Relaxed surfaces of FeIrAl2 (Fm-3m)

Miller indices refer to the conventional cell with roughly a = 5.9 Å. A slab's termination, or an adsorbate's site, needn't be the most stable one. Unless it was free, the lattice is the bulk crystal's, which may come from another functional.

A (110) slab (20 Al, 10 Fe and 10 Ir atoms, net moment 2.2 μB), relaxed in r2SCAN:
40
Lattice="7.2021 0 0 2.4007 6.7901 0 0 0 22.6362" pbc="T T F"
Al 3.625 2.559 6.97
Al 5.978 4.231 6.97
Fe 3.601 0 7.136
Al 1.14 0.807 7.074
Fe 1.2 3.395 7.113
Al 8.463 5.983 7.074
Ir 5.992 1.72 7.241
Ir 3.611 5.07 7.241
Ir 2.426 1.707 9.188
Fe 4.801 3.395 9.207
Ir 7.177 5.084 9.188
Fe 0 0 9.264
Al 4.841 0.84 9.277
Al 7.234 2.511 9.275
Al 2.369 4.279 9.275
Al 4.762 5.95 9.277
Fe 3.601 0 11.318
Al 1.217 0.849 11.318
Ir 5.992 1.725 11.318
Al 3.557 2.523 11.318
Fe 1.2 3.395 11.318
Al 6.046 4.267 11.318
Ir 3.611 5.066 11.318
Al 8.386 5.941 11.318
Fe 0 0 13.372
Al 4.841 0.84 13.359
Ir 2.426 1.707 13.448
Al 7.234 2.511 13.362
Fe 4.801 3.395 13.429
Al 2.369 4.279 13.362
Ir 7.177 5.084 13.448
Al 4.762 5.95 13.359
Ir 5.992 1.72 15.395
Ir 3.611 5.07 15.395
Fe 3.601 0 15.5
Fe 1.2 3.395 15.523
Al 1.14 0.807 15.562
Al 8.463 5.983 15.562
Al 3.625 2.559 15.666
Al 5.978 4.231 15.666

A (111) slab (16 Al, 8 Fe and 8 Ir atoms, net moment 2.6 μB), relaxed in r2SCAN:
32
Lattice="4.1581 0 0 0 7.2021 0 0 0 27.9003" pbc="T T F"
Fe 0 0.025 7.39
Al 2.079 1.427 7.94
Al 0 4.704 8.063
Ir 2.079 6.09 8.722
Ir 0 2.382 8.902
Al 2.079 3.709 9.626
Al 0 7.16 9.793
Fe 2.079 1.231 10.571
Fe 0 4.811 10.556
Al 0 2.446 11.421
Al 2.079 5.953 11.364
Ir 2.079 3.598 12.24
Ir 0 0.007 12.252
Al 2.079 1.203 13.124
Al 0 4.798 13.11
Fe 2.079 6.006 13.943
Fe 0 2.397 13.957
Al 2.079 3.604 14.79
Al 0 7.2 14.776
Ir 2.079 1.194 15.649
Ir 0 4.805 15.66
Al 0 2.449 16.536
Al 2.079 5.957 16.48
Fe 2.079 3.591 17.344
Fe 0 7.172 17.329
Al 2.079 1.242 18.107
Al 0 4.693 18.274
Ir 2.079 6.02 18.999
Ir 0 2.313 19.178
Al 2.079 3.698 19.837
Al 0 6.976 19.96
Fe 2.079 1.175 20.511

A (331) slab (32 Al, 16 Fe and 16 Ir atoms, net moment 1.4 μB), relaxed in r2SCAN:
64
Lattice="8.3162 0 0 2.0791 9.0624 0 0 0 25.1125" pbc="T T F"
Fe 2.073 8.852 7.394
Al 8.173 7.537 7.524
Al 4.314 7.558 7.544
Ir 2.073 6.264 7.946
Al 4.094 4.782 7.997
Al 8.378 4.756 7.965
Ir 6.238 6.064 8.036
Fe 2.116 3.331 8.45
Fe 6.186 3.359 8.421
Al 4.167 1.789 8.745
Al 8.316 1.975 8.828
Ir 2.037 0.527 9.09
Ir 6.302 0.503 9.072
Al 6.261 8.19 9.448
Al 2.118 8.116 9.658
Fe 4.178 6.663 9.897
Fe 8.292 6.661 9.885
Al 2.044 5.243 10.232
Al 6.189 5.21 10.32
Ir 4.127 3.784 10.47
Ir 8.295 3.835 10.51
Al 2.065 2.351 10.918
Al 6.225 2.356 10.871
Fe 4.158 0.95 11.176
Fe 8.314 0.969 11.228
Al 4.171 8.631 11.52
Al 8.325 8.632 11.506
Ir 2.093 7.142 11.908
Ir 6.241 7.175 11.853
Al 4.164 5.695 12.259
Al 8.309 5.709 12.257
Fe 2.082 4.304 12.54
Fe 6.234 4.282 12.573
Al 4.153 2.891 12.854
Al 8.323 2.876 12.855
Ir 6.224 1.443 13.205
Ir 2.075 1.41 13.26
Al 2.07 9.016 13.607
Al 6.224 9.017 13.593
Fe 4.158 7.635 13.937
Fe 8.319 7.616 13.884
Al 2.092 6.229 14.242
Al 6.251 6.234 14.195
Ir 4.189 4.802 14.643
Ir 8.337 4.75 14.602
Al 2.127 3.375 14.792
Al 6.272 3.342 14.88
Fe 4.138 1.922 15.216
Fe 8.34 1.924 15.228
Al 6.198 0.47 15.455
Al 2.056 0.396 15.665
Ir 2.014 8.082 16.041
Ir 6.279 8.058 16.022
Al 8.317 6.61 16.285
Al 4.149 6.797 16.367
Fe 2.13 5.227 16.691
Fe 6.2 5.255 16.663
Ir 2.078 2.521 17.077
Al 4.222 3.803 17.115
Al 8.254 3.83 17.147
Ir 6.244 2.321 17.166
Al 4.002 1.028 17.569
Al 8.46 1.048 17.588
Fe 8.323 8.796 17.719

A (311) slab (24 Al, 12 Fe and 12 Ir atoms, net moment 0.7 μB), relaxed in r2SCAN:
48
Lattice="7.202 0 0 -2.4007 7.9622 0 0 0 24.9582" pbc="T T F"
Ir 2.627 7.289 7.403
Al 0.246 6.573 7.623
Al 1.199 2.58 7.771
Fe 6.113 1.625 7.967
Fe 4.889 6.021 7.96
Al 3.581 1.083 8.474
Al 2.398 5.059 8.487
Ir 1.161 0.328 8.824
Ir -0.09 4.376 8.848
Al 4.719 3.581 9.088
Al 3.587 7.574 9.576
Fe 2.423 2.909 9.788
Fe 1.206 6.878 9.858
Al 0.026 2.164 10.264
Al -1.172 6.198 10.29
Ir 4.8 1.501 10.703
Ir 3.645 5.365 10.711
Al 2.379 0.72 11.115
Al 1.192 4.705 11.094
Fe 5.977 3.975 11.547
Fe 0.01 0.008 11.622
Al 2.396 7.238 12.04
Al 3.555 3.23 12.06
Ir 1.167 2.544 12.478
Ir -0.004 6.495 12.473
Al 6.001 1.8 12.932
Al 4.801 5.815 12.941
Fe 2.394 5.06 13.342
Fe 3.606 1.09 13.39
Al 1.237 0.367 13.86
Al 0.052 4.361 13.916
Ir 4.818 3.6 14.244
Ir 3.589 7.643 14.261
Al 1.178 6.862 14.638
Al 2.392 2.873 14.669
Fe -1.199 6.155 15.113
Fe -0.02 2.161 15.173
Al 3.617 5.449 15.396
Al 4.833 1.48 15.706
Ir 2.487 0.679 16.123
Ir 1.256 4.743 16.153
Al 0.004 0.015 16.48
Al -1.18 3.975 16.491
Fe 3.488 3.444 16.999
Fe 2.314 7.018 17
Al 1.201 2.482 17.191
Al -0.248 6.451 17.351
Ir 4.578 5.74 17.561
